Relaxed structures from a DFT study of atomic Cl adsorbed on α-cristobalite SiO2(101) with 4.9 F per nm²

They can include metastable forms and reference structures, such as a clean host or a free molecule. Learned potentials proposed many of the starting structures, and made any amorphous part.

A slab (ClF8H8O56Si32, net moment 1 μB), relaxed in r2SCAN+rVV10 with the first 40 atoms held:
105
Lattice="12.8567 0 0 -2.0524 12.6918 0 0 0 25" pbc="T T F"
H 7.08 2.814 5
H 3.353 5.987 5
H -0.375 9.16 5
H 8.755 12.333 5
H 1.73 0.184 5.474
H 10.859 3.357 5.474
H 7.132 6.53 5.474
H 3.405 9.703 5.474
O 5.86 1.102 6.332
O 2.133 4.275 6.332
O 11.262 7.448 6.332
O 7.535 10.621 6.332
Si 6.589 2.542 6.355
Si 2.862 5.715 6.355
Si -0.866 8.888 6.355
Si 8.264 12.061 6.355
Si 2.254 0.294 6.843
O 9.267 0.518 6.773
Si 11.383 3.467 6.843
O 5.539 3.691 6.773
Si 7.656 6.64 6.843
O 1.812 6.864 6.773
Si 3.929 9.813 6.843
O 10.941 10.037 6.773
O 0 2.816 6.898
O 9.129 5.989 6.898
O 5.402 9.162 6.898
O 1.675 12.335 6.898
Si 5.232 0.017 7.345
O 2.383 1.84 7.29
Si 1.505 3.19 7.345
O 11.512 5.013 7.29
Si 10.634 6.363 7.345
O 7.785 8.186 7.29
Si 6.907 9.536 7.345
O 4.058 11.358 7.29
O 7.806 2.577 7.414
O 4.078 5.75 7.414
O 0.351 8.923 7.414
O 9.48 12.096 7.414
Si 9.104 1.718 7.846
Si 5.376 4.891 7.845
Si 1.649 8.065 7.846
Si 10.777 11.237 7.846
O 10.408 2.673 7.866
O 6.68 5.847 7.866
O 2.954 9.019 7.865
O -0.774 12.191 7.867
O 5.272 0.656 8.829
O 1.533 3.818 8.835
O 10.665 6.997 8.83
O 6.938 10.168 8.831
O 8.903 1.123 9.331
O 5.175 4.296 9.33
O 1.45 7.475 9.333
O 10.569 10.647 9.335
Si 4.729 0.356 10.318
O 0.263 2.086 10.317
Si 0.993 3.529 10.327
O 9.387 5.263 10.304
Si 10.125 6.699 10.32
O 5.691 8.44 10.337
Si 6.41 9.886 10.328
O 1.964 11.599 10.288
O 3.669 1.494 10.745
O 9.072 7.846 10.746
Si 9.521 1.27 10.819
Si 5.794 4.435 10.818
O -0.058 4.672 10.758
Si 2.071 7.614 10.821
O -0.169 10.152 10.841
Si -1.647 10.789 10.812
O 5.357 11.028 10.757
O 10.992 0.611 10.875
O 7.267 3.78 10.871
O 3.55 6.969 10.865
O 9.666 2.821 11.241
O 5.936 5.985 11.249
Si 12.496 0.983 11.31
Si 8.773 4.156 11.299
Si 5.053 7.327 11.311
O 2.207 9.162 11.259
Si 1.334 10.509 11.295
O -1.53 12.333 11.261
O 5.945 0.403 11.377
O 2.216 3.565 11.378
O 11.346 6.74 11.368
O 7.649 9.945 11.363
O 8.547 0.492 11.836
Si 3.514 2.71 11.797
O 4.82 3.646 11.828
Si -0.212 5.894 11.806
O 1.106 6.813 11.828
Si 8.921 9.059 11.795
O 10.256 9.971 11.835
Si 5.191 12.245 11.805
F 1.371 11.123 12.74
F 12.519 1.56 12.771
F 8.801 4.734 12.76
F 5.072 7.889 12.779
F 3.303 2.135 13.238
F -0.429 5.324 13.248
F 8.687 8.497 13.236
F 4.976 11.672 13.246
Cl -0.96 8.988 13.871

A slab (ClF8H8O56Si32, net moment 1 μB), relaxed in r2SCAN+rVV10 with the first 40 atoms held:
105
Lattice="12.8567 0 0 -2.0524 12.6918 0 0 0 25" pbc="T T F"
H 7.08 2.814 5
H 3.353 5.987 5
H -0.375 9.16 5
H 8.755 12.333 5
H 1.73 0.184 5.474
H 10.859 3.357 5.474
H 7.132 6.53 5.474
H 3.405 9.703 5.474
O 5.86 1.102 6.332
O 2.133 4.275 6.332
O 11.262 7.448 6.332
O 7.535 10.621 6.332
Si 6.589 2.542 6.355
Si 2.862 5.715 6.355
Si -0.866 8.888 6.355
Si 8.264 12.061 6.355
Si 2.254 0.294 6.843
O 9.267 0.518 6.773
Si 11.383 3.467 6.843
O 5.539 3.691 6.773
Si 7.656 6.64 6.843
O 1.812 6.864 6.773
Si 3.929 9.813 6.843
O 10.941 10.037 6.773
O 0 2.816 6.898
O 9.129 5.989 6.898
O 5.402 9.162 6.898
O 1.675 12.335 6.898
Si 5.232 0.017 7.345
O 2.383 1.84 7.29
Si 1.505 3.19 7.345
O 11.512 5.013 7.29
Si 10.634 6.363 7.345
O 7.785 8.186 7.29
Si 6.907 9.536 7.345
O 4.058 11.358 7.29
O 7.806 2.577 7.414
O 4.078 5.75 7.414
O 0.351 8.923 7.414
O 9.48 12.096 7.414
Si 9.104 1.718 7.845
Si 5.376 4.892 7.846
Si 1.649 8.065 7.846
Si 10.778 11.238 7.845
O 10.408 2.673 7.866
O 6.681 5.844 7.866
O 2.953 9.02 7.865
O -0.775 12.192 7.865
O 5.274 0.643 8.833
O 1.534 3.818 8.834
O 10.662 6.987 8.835
O 6.943 10.177 8.828
O 8.897 1.125 9.33
O 5.173 4.307 9.338
O 1.446 7.474 9.332
O 10.574 10.644 9.33
Si 4.705 0.373 10.316
O 0.211 2.118 10.308
Si 0.966 3.547 10.319
O 9.356 5.285 10.326
Si 10.105 6.719 10.325
O 5.64 8.449 10.271
Si 6.376 9.888 10.31
O 1.886 11.643 10.309
O 3.676 1.554 10.7
O -0.065 4.715 10.728
O 9.064 7.882 10.729
O 5.326 11.041 10.724
Si 9.497 1.277 10.824
Si 5.778 4.473 10.828
Si 2.052 7.637 10.823
Si -1.683 10.804 10.823
O 10.968 0.617 10.898
O 7.24 3.803 10.914
O 3.525 6.987 10.893
O -0.214 10.142 10.902
O 9.638 2.831 11.24
O 5.918 6.022 11.249
O 2.192 9.194 11.231
O -1.535 12.361 11.229
Si 12.477 1 11.306
Si 8.755 4.171 11.32
Si 5.033 7.366 11.302
Si 1.295 10.524 11.308
O 5.906 0.397 11.391
O 2.173 3.567 11.389
O 11.316 6.757 11.39
O 7.579 9.921 11.384
O 8.511 0.5 11.83
Si 3.481 2.725 11.79
O 4.781 3.69 11.841
Si -0.229 5.915 11.798
O 1.065 6.867 11.834
Si 8.891 9.083 11.795
O 10.183 10.039 11.833
Si 5.163 12.24 11.794
F 5.105 8.009 12.734
F 12.524 1.57 12.769
F 8.805 4.735 12.786
F 1.343 11.096 12.77
F 3.295 2.09 13.208
F -0.431 5.32 13.232
F 8.69 8.491 13.23
F 4.963 11.647 13.228
Cl 4.016 5.195 13.928

A slab (ClF8H8O56Si32, net moment 1 μB), relaxed in r2SCAN+rVV10 with the first 40 atoms held:
105
Lattice="12.8567 0 0 -2.0524 12.6918 0 0 0 25" pbc="T T F"
H 7.08 2.814 5
H 3.353 5.987 5
H -0.375 9.16 5
H 8.755 12.333 5
H 1.73 0.184 5.474
H 10.859 3.357 5.474
H 7.132 6.53 5.474
H 3.405 9.703 5.474
O 5.86 1.102 6.332
O 2.133 4.275 6.332
O 11.262 7.448 6.332
O 7.535 10.621 6.332
Si 6.589 2.542 6.355
Si 2.862 5.715 6.355
Si -0.866 8.888 6.355
Si 8.264 12.061 6.355
Si 2.254 0.294 6.843
O 9.267 0.518 6.773
Si 11.383 3.467 6.843
O 5.539 3.691 6.773
Si 7.656 6.64 6.843
O 1.812 6.864 6.773
Si 3.929 9.813 6.843
O 10.941 10.037 6.773
O 0 2.816 6.898
O 9.129 5.989 6.898
O 5.402 9.162 6.898
O 1.675 12.335 6.898
Si 5.232 0.017 7.345
O 2.383 1.84 7.29
Si 1.505 3.19 7.345
O 11.512 5.013 7.29
Si 10.634 6.363 7.345
O 7.785 8.186 7.29
Si 6.907 9.536 7.345
O 4.058 11.358 7.29
O 7.806 2.577 7.414
O 4.078 5.75 7.414
O 0.351 8.923 7.414
O 9.48 12.096 7.414
Si 9.104 1.718 7.845
Si 5.376 4.891 7.845
Si 1.65 8.065 7.845
Si 10.778 11.238 7.846
O 10.408 2.673 7.866
O 6.68 5.846 7.865
O 2.953 9.02 7.865
O -0.775 12.193 7.865
O 5.261 0.647 8.833
O 1.536 3.819 8.833
O 10.662 6.993 8.833
O 6.939 10.171 8.831
O 8.901 1.125 9.33
O 5.173 4.298 9.331
O 1.458 7.466 9.331
O 10.577 10.644 9.331
Si 4.697 0.386 10.322
O 0.224 2.121 10.321
Si 0.975 3.551 10.321
O 9.349 5.292 10.315
Si 10.095 6.725 10.319
O 5.622 8.467 10.298
Si 6.371 9.899 10.316
O 1.884 11.652 10.32
O 3.664 1.558 10.723
O -0.067 4.719 10.716
O 9.057 7.889 10.723
O 5.331 11.063 10.72
Si 9.504 1.284 10.822
Si 5.778 4.462 10.822
Si 2.065 7.644 10.82
Si -1.68 10.804 10.825
O 10.973 0.624 10.898
O 7.245 3.793 10.898
O 3.528 6.978 10.922
O -0.212 10.141 10.907
O 9.65 2.841 11.23
O 5.933 6.018 11.222
O 2.198 9.2 11.214
O -1.533 12.36 11.233
Si 12.482 1.001 11.312
Si 8.753 4.172 11.308
Si 5.045 7.355 11.312
Si 1.297 10.527 11.313
O 5.907 0.414 11.388
O 2.181 3.595 11.39
O 11.305 6.759 11.386
O 7.577 9.931 11.386
O 8.514 0.518 11.833
Si 3.493 2.752 11.797
O 4.787 3.705 11.838
Si -0.247 5.91 11.788
O 1.053 6.871 11.821
Si 8.887 9.088 11.794
O 10.183 10.039 11.833
Si 5.164 12.26 11.792
F 12.524 1.566 12.778
F 8.8 4.739 12.773
F 5.139 7.935 12.767
F 1.348 11.085 12.78
F 3.289 2.151 13.228
F -0.434 5.318 13.223
F 8.686 8.489 13.226
F 4.962 11.661 13.225
Cl 2.123 7.361 14.201

A slab (ClF8H8O56Si32, net moment 1 μB), relaxed in r2SCAN+rVV10 with the first 40 atoms held:
105
Lattice="12.8567 0 0 -2.0524 12.6918 0 0 0 25" pbc="T T F"
H 7.08 2.81 5
H 3.35 5.99 5
H -0.38 9.16 5
H 8.76 12.33 5
H 1.73 0.18 5.47
H 10.86 3.36 5.47
H 7.13 6.53 5.47
H 3.4 9.7 5.47
O 5.86 1.1 6.33
O 2.13 4.28 6.33
O 11.26 7.45 6.33
O 7.54 10.62 6.33
Si 6.59 2.54 6.36
Si 2.86 5.72 6.36
Si -0.87 8.89 6.36
Si 8.26 12.06 6.36
Si 2.25 0.29 6.84
O 9.27 0.52 6.77
Si 11.38 3.47 6.84
O 5.54 3.69 6.77
Si 7.66 6.64 6.84
O 1.81 6.86 6.77
Si 3.93 9.81 6.84
O 10.94 10.04 6.77
O 0 2.82 6.9
O 9.13 5.99 6.9
O 5.4 9.16 6.9
O 1.68 12.34 6.9
Si 5.23 0.02 7.34
O 2.38 1.84 7.29
Si 1.5 3.19 7.34
O 11.51 5.01 7.29
Si 10.63 6.36 7.34
O 7.78 8.19 7.29
Si 6.91 9.54 7.34
O 4.06 11.36 7.29
O 7.81 2.58 7.41
O 4.08 5.75 7.41
O 0.35 8.92 7.41
O 9.48 12.1 7.41
Si 9.105 1.719 7.844
Si 5.378 4.892 7.841
Si 1.648 8.062 7.841
Si 10.775 11.239 7.844
O 10.408 2.674 7.863
O 6.683 5.845 7.86
O 2.951 9.017 7.861
O -0.774 12.189 7.864
O 5.266 0.653 8.828
O 1.532 3.82 8.83
O 10.662 6.99 8.829
O 6.939 10.174 8.827
O 8.901 1.125 9.328
O 5.176 4.3 9.327
O 1.451 7.461 9.323
O 10.574 10.646 9.33
Si 4.701 0.385 10.314
O 0.225 2.118 10.317
Si 0.972 3.552 10.318
O 9.355 5.291 10.317
Si 10.104 6.723 10.318
O 5.63 8.466 10.305
Si 6.377 9.899 10.314
O 1.889 11.649 10.305
O 3.664 1.551 10.719
O -0.072 4.713 10.725
O 9.063 7.887 10.721
O 5.334 11.06 10.72
Si 9.504 1.283 10.821
Si 5.78 4.462 10.819
Si 2.056 7.628 10.814
Si -1.679 10.805 10.823
O 10.973 0.621 10.897
O 7.248 3.795 10.896
O 3.527 6.97 10.897
O -0.209 10.144 10.9
O 9.651 2.838 11.23
O 5.931 6.017 11.225
O 2.202 9.191 11.195
O -1.532 12.36 11.233
Si 12.482 1.001 11.309
Si 8.757 4.172 11.309
Si 5.036 7.35 11.304
Si 1.305 10.518 11.288
O 5.907 0.41 11.384
O 2.182 3.59 11.384
O 11.314 6.761 11.383
O 7.586 9.933 11.381
O 8.514 0.516 11.831
Si 3.493 2.748 11.79
O 4.789 3.699 11.832
Si -0.233 5.917 11.79
O 1.066 6.862 11.822
Si 8.893 9.086 11.79
O 10.19 10.036 11.833
Si 5.165 12.258 11.79
F 12.525 1.566 12.775
F 8.801 4.736 12.774
F 5.089 7.919 12.767
F 1.372 11.078 12.762
F 3.291 2.149 13.222
F -0.433 5.326 13.227
F 8.686 8.49 13.223
F 4.959 11.661 13.223
Cl 1.878 8.939 14.593
